Relaxed structures: P63/mmc Ru2B3(10-11) on Fm-3m Cu(100)

2 cells of Ru2B3(10-11) on 12 of Cu(100), with [1-210] along [01-3]; the film is strained by +4.3% and −3.1% in the plane and −0.3% along its normal. The learned potential PET-MAD placed the film on the substrate, for up to three pairs of terminations. DFT then relaxed up to 6 Å on each side of the interface, with the rest of the substrate held and the rest of the film rigid, and the same atoms of each slab alone.

The strained slab of P63/mmc Ru2B3(10-11) alone (60 B and 40 Ru atoms), relaxed in r2SCAN+rVV10:
100
Lattice="2.5239 5.0479 0 -12.6197 5.0479 0 0 0 25.6" pbc="T T F"
B -2.628 1.643 7.08
B -11.009 8.207 7.107
B -1.443 4.159 7.177
B -10.574 6.632 7.243
B -5.335 2.962 7.533
Ru 0.443 4.769 7.548
B -4.042 5.481 7.542
Ru -0.732 2.256 7.552
Ru -3.283 3.498 8
Ru -7.215 3.914 8.001
Ru -2.023 6.06 8.008
Ru -5.946 6.437 7.97
B -5.211 4.484 8.342
B -3.962 7.015 8.365
Ru -8.614 7.806 8.439
Ru -9.797 5.301 8.495
B -11.75 6.317 8.707
B -10.521 8.909 8.714
B -6.566 8.301 8.805
B -7.768 5.827 8.89
B -1.67 2.646 9.338
B -0.447 5.157 9.385
B -9.062 9.676 9.432
B -10.323 7.176 9.506
Ru -0.883 0.627 9.902
Ru 0.376 3.15 9.945
B -4.245 3.973 9.884
B -2.977 6.5 9.889
Ru -6.177 4.979 10.348
Ru -4.914 7.503 10.344
Ru -3.44 1.965 10.457
Ru -2.19 4.49 10.457
B -5.388 2.982 10.877
B -4.132 5.507 10.879
Ru -8.728 6.333 10.879
Ru -7.486 8.836 10.852
B -11.944 4.832 11.231
B -10.679 7.355 11.265
B -7.959 4.317 11.405
B -6.675 6.839 11.408
B -1.86 1.121 11.797
B -0.599 3.647 11.805
B -10.482 5.647 11.949
B -9.22 8.185 11.958
B -4.407 2.45 12.346
B -3.145 4.974 12.346
Ru 0.191 1.637 12.359
Ru 1.453 4.161 12.359
Ru -6.356 3.49 12.78
Ru -5.094 6.014 12.78
Ru -2.357 2.972 12.9
Ru -1.095 5.496 12.9
B -4.306 4.003 13.334
Ru -8.901 4.827 13.318
B -3.044 6.527 13.334
Ru -7.639 7.351 13.318
B -10.869 5.863 13.722
B -9.607 8.387 13.722
B -6.829 5.33 13.864
B -5.567 7.854 13.864
B -0.766 2.145 14.286
B 0.496 4.669 14.286
B -9.39 6.681 14.401
B -8.128 9.204 14.401
Ru 0.017 0.134 14.819
Ru 1.279 2.657 14.819
B -3.306 3.474 14.806
B -2.044 5.998 14.806
Ru -5.256 4.496 15.227
Ru -3.994 7.02 15.227
Ru -2.521 1.474 15.348
Ru -1.259 3.998 15.348
Ru -7.794 5.839 15.723
Ru -6.532 8.363 15.723
B -4.463 2.488 15.806
B -3.201 5.012 15.806
B -9.762 6.871 16.156
B -8.5 9.395 16.156
B -7.008 3.826 16.372
B -5.746 6.35 16.372
B -9.518 5.152 16.787
B -8.255 7.676 16.787
B -0.845 0.599 16.923
B 0.417 3.123 16.923
B -3.465 1.965 17.349
B -2.203 4.489 17.349
Ru -11.376 6.128 17.299
Ru -10.114 8.652 17.299
Ru -1.464 2.518 17.703
Ru -5.408 2.973 17.676
Ru -0.202 5.042 17.703
Ru -4.146 5.497 17.676
B -3.399 3.518 18.126
Ru -8.066 4.348 18.131
B -2.137 6.042 18.126
Ru -6.804 6.872 18.131
B -6.124 4.936 18.41
B -4.862 7.46 18.41
B -9.942 5.299 18.494
B -8.68 7.823 18.494

The interface (60 B, 84 Cu and 40 Ru atoms), relaxed in r2SCAN+rVV10:
184
Lattice="2.5239 5.0479 0 -12.6197 5.0479 0 0 0 38.4" pbc="T T F"
Cu -5.048 2.523 7.287
Cu -2.524 2.523 7.287
Cu 0 2.523 7.287
Cu -10.096 5.047 7.287
Cu -7.572 5.047 7.287
Cu -5.048 5.047 7.287
Cu -2.524 5.047 7.287
Cu 0 5.047 7.287
Cu 2.524 5.047 7.287
Cu -10.096 7.571 7.287
Cu -7.572 7.571 7.287
Cu -5.048 7.571 7.287
Cu -1.263 1.261 9.005
Cu -8.834 3.784 9.005
Cu -6.311 3.785 9.005
Cu -3.787 3.785 9.005
Cu -1.263 3.784 9.005
Cu 1.261 3.784 9.005
Cu -11.358 6.308 9.005
Cu -8.834 6.308 9.005
Cu -6.311 6.308 9.005
Cu -3.787 6.308 9.005
Cu -1.263 6.308 9.005
Cu -8.834 8.832 9.005
Cu 0.001 0.001 10.783
Cu -5.047 2.525 10.783
Cu -2.523 2.525 10.783
Cu 0.001 2.525 10.783
Cu -10.095 5.049 10.783
Cu -7.571 5.049 10.783
Cu -5.047 5.049 10.783
Cu -2.523 5.049 10.783
Cu 0.001 5.049 10.783
Cu -10.095 7.573 10.783
Cu -7.571 7.573 10.783
Cu -5.047 7.573 10.783
Cu -1.262 1.262 12.537
Cu -8.834 3.786 12.537
Cu -6.31 3.786 12.537
Cu -3.786 3.786 12.537
Cu -1.262 3.786 12.537
Cu 1.262 3.786 12.537
Cu -11.358 6.31 12.537
Cu -8.834 6.31 12.537
Cu -6.31 6.31 12.537
Cu -3.786 6.31 12.537
Cu -1.262 6.31 12.537
Cu -8.834 8.834 12.537
Cu -10.184 5.032 14.235
Cu -10.24 7.555 14.232
Cu -7.529 7.571 14.197
Cu -0.079 0.069 14.294
Cu -7.496 4.97 14.302
Cu -4.923 7.582 14.324
Cu -4.978 2.461 14.376
Cu -2.557 2.587 14.393
Cu -0.062 2.588 14.368
Cu -4.926 4.972 14.359
Cu -2.485 5.03 14.416
Cu -0.039 5.109 14.368
Cu -8.853 6.302 15.714
Cu -8.989 8.704 15.825
Cu -6.191 6.365 15.852
Cu -9.051 3.824 16.007
Cu -1.345 1.408 16.146
Cu -6.075 3.689 16.15
Cu 1.261 3.89 16.103
Cu -11.452 6.234 16.149
Cu -1.209 3.858 16.322
Cu -3.665 6.221 16.29
Cu -1.253 6.323 16.317
Cu -3.662 3.725 16.521
Cu -7.526 5.2 17.255
Cu -5.209 7.682 17.545
Cu -9.72 6.928 17.721
Cu -10.749 4.391 17.783
Cu -0.532 0.288 18.032
Cu -5.208 5.307 17.98
Cu 0.488 2.79 18.053
Cu -1.901 2.558 18.4
Cu -0.488 5.125 18.385
Cu -4.229 2.19 18.634
Cu -2.916 4.822 18.69
Ru -7.41 7.166 19.026
Cu -6.159 3.394 19.121
Ru -8.678 4.593 19.199
B -6.634 5.318 19.54
B -5.448 7.569 19.572
Ru -11.181 5.963 19.686
Ru -9.936 8.488 19.657
B -0.505 1.899 19.814
B 0.772 4.426 19.827
B -9.129 6.488 20.068
B -7.912 8.966 20.099
B -3.156 3.305 20.185
B -1.879 5.829 20.215
B -0.378 0.262 20.567
B 0.88 2.781 20.562
B -5.631 4.646 20.817
B -4.371 7.155 20.833
Ru -2.321 1.263 20.869
Ru -1.059 3.786 20.861
Ru -4.832 2.618 21.405
Ru -3.551 5.13 21.417
Ru -7.574 5.668 21.467
Ru -6.331 8.158 21.483
B -6.751 3.627 21.909
B -5.471 6.14 21.893
Ru -10.15 7.006 21.993
Ru -8.896 9.524 21.995
B -0.777 0.46 22.316
B 0.485 2.984 22.311
B -9.354 4.987 22.506
B -8.088 7.503 22.526
B -3.283 1.783 22.787
B -2.019 4.303 22.784
B -11.924 6.333 23.028
B -10.663 8.854 23.03
Ru -1.246 2.3 23.407
B -5.787 3.108 23.36
Ru 0.016 4.822 23.405
B -4.525 5.63 23.361
Ru -7.738 4.133 23.839
Ru -3.756 3.631 23.937
Ru -2.493 6.156 23.938
Ru -6.472 6.652 23.854
B -5.684 4.646 24.379
Ru -10.309 5.489 24.381
B -4.421 7.17 24.378
Ru -9.047 8.012 24.386
B 0.359 1.466 24.777
B 1.621 3.99 24.777
B -8.251 5.996 24.925
B -6.989 8.52 24.925
B -2.183 2.805 25.323
B -0.921 5.329 25.323
B -10.794 7.327 25.469
B -9.532 9.851 25.469
Ru -1.393 0.794 25.875
Ru -0.131 3.317 25.875
B -4.729 4.13 25.861
B -3.467 6.654 25.861
Ru -6.668 5.159 26.282
Ru -5.406 7.683 26.282
Ru -3.937 2.128 26.41
Ru -2.675 4.652 26.41
Ru -9.21 6.507 26.809
Ru -7.948 9.031 26.809
B -5.868 3.14 26.882
B -4.606 5.664 26.882
B -12.418 5.003 27.228
B -11.156 7.527 27.228
B -8.419 4.491 27.372
B -7.157 7.015 27.372
B -2.343 1.297 27.762
B -1.081 3.821 27.762
B -10.943 5.824 27.924
B -9.681 8.348 27.924
Ru -0.28 1.795 28.298
Ru 0.982 4.319 28.298
B -4.915 2.637 28.392
B -3.653 5.161 28.392
Ru -6.837 3.658 28.747
Ru -5.575 6.182 28.747
Ru -2.81 3.131 28.807
Ru -1.548 5.655 28.807
Ru -9.396 5.021 29.289
Ru -8.133 7.545 29.289
B -4.774 4.16 29.517
B -3.512 6.684 29.517
B -7.346 5.53 29.608
B -6.084 8.054 29.608
B -11.307 6.017 29.733
B -10.045 8.541 29.733
B -1.263 2.315 30.313
B -0.001 4.839 30.313
B -9.909 6.888 30.289
B -8.647 9.412 30.289
Ru -0.444 0.285 30.603
Ru 0.818 2.809 30.603
B -3.761 3.611 30.733
B -2.499 6.135 30.733
Ru -3.05 1.659 31.181
Ru -1.788 4.182 31.181

The strained slab of P63/mmc Ru2B3(10-11) alone (60 B and 40 Ru atoms), relaxed in r2SCAN+rVV10:
100
Lattice="2.5239 5.0479 0 -12.6197 5.0479 0 0 0 25.6" pbc="T T F"
Ru -8.65 4.605 6.72
Ru -7.388 7.129 6.72
B -6.675 5.172 7.197
B -5.413 7.696 7.197
Ru -11.238 5.971 7.308
Ru -9.976 8.495 7.308
B -0.512 1.898 7.627
B 0.75 4.422 7.627
B -9.155 6.47 7.651
B -7.893 8.994 7.651
B -0.397 0.254 8.189
B 0.865 2.778 8.189
B -3.069 3.247 8.246
B -1.807 5.771 8.246
B -5.645 4.614 8.417
B -4.383 7.138 8.417
Ru -2.314 1.254 8.635
Ru -1.052 3.778 8.635
Ru -7.596 5.641 9.104
Ru -6.334 8.165 9.104
Ru -4.835 2.588 9.156
Ru -3.573 5.112 9.156
B -6.753 3.608 9.537
B -5.491 6.132 9.537
Ru -10.148 6.985 9.634
Ru -8.886 9.509 9.634
B -0.745 0.431 9.998
B 0.517 2.955 9.998
B -9.359 4.973 10.158
B -8.097 7.497 10.158
B -3.276 1.765 10.548
B -2.014 4.289 10.548
B -11.907 6.311 10.699
B -10.645 8.835 10.699
B -5.817 3.106 11.037
B -4.555 5.63 11.037
Ru -1.229 2.28 11.109
Ru 0.033 4.804 11.109
Ru -7.751 4.124 11.505
Ru -6.489 6.648 11.505
Ru -3.768 3.62 11.638
Ru -2.506 6.144 11.638
Ru -10.312 5.476 12.046
Ru -9.05 8 12.046
B -5.702 4.64 12.054
B -4.44 7.164 12.054
B 0.358 1.453 12.455
B 1.62 3.977 12.455
B -8.252 5.983 12.604
B -6.99 8.507 12.604
B -2.185 2.792 13.001
B -0.923 5.316 13.001
B -10.795 7.314 13.147
B -9.533 9.838 13.147
B -4.73 4.117 13.54
B -3.468 6.641 13.54
Ru -1.394 0.781 13.553
Ru -0.132 3.304 13.553
Ru -6.669 5.146 13.96
Ru -5.407 7.67 13.96
Ru -3.938 2.115 14.088
Ru -2.676 4.639 14.088
Ru -9.211 6.494 14.487
Ru -7.949 9.018 14.487
B -5.869 3.127 14.56
B -4.607 5.651 14.56
B -12.419 4.99 14.906
B -11.158 7.514 14.906
B -8.42 4.478 15.05
B -7.158 7.002 15.05
B -2.345 1.284 15.44
B -1.082 3.808 15.44
B -10.944 5.811 15.603
B -9.682 8.335 15.603
Ru -0.281 1.782 15.977
Ru 0.981 4.306 15.977
B -4.916 2.624 16.07
B -3.654 5.148 16.07
Ru -6.838 3.645 16.426
Ru -5.576 6.169 16.426
Ru -2.811 3.118 16.485
Ru -1.549 5.642 16.485
Ru -9.397 5.009 16.968
Ru -8.135 7.532 16.968
B -4.775 4.147 17.195
B -3.513 6.671 17.195
B -7.348 5.517 17.286
B -6.086 8.041 17.286
B -11.308 6.004 17.411
B -10.046 8.528 17.411
B -1.264 2.302 17.991
B -0.003 4.826 17.991
B -9.911 6.875 17.967
B -8.649 9.399 17.967
Ru -0.445 0.272 18.281
Ru 0.817 2.796 18.281
B -3.762 3.598 18.411
B -2.5 6.122 18.411
Ru -3.052 1.646 18.859
Ru -1.79 4.17 18.859
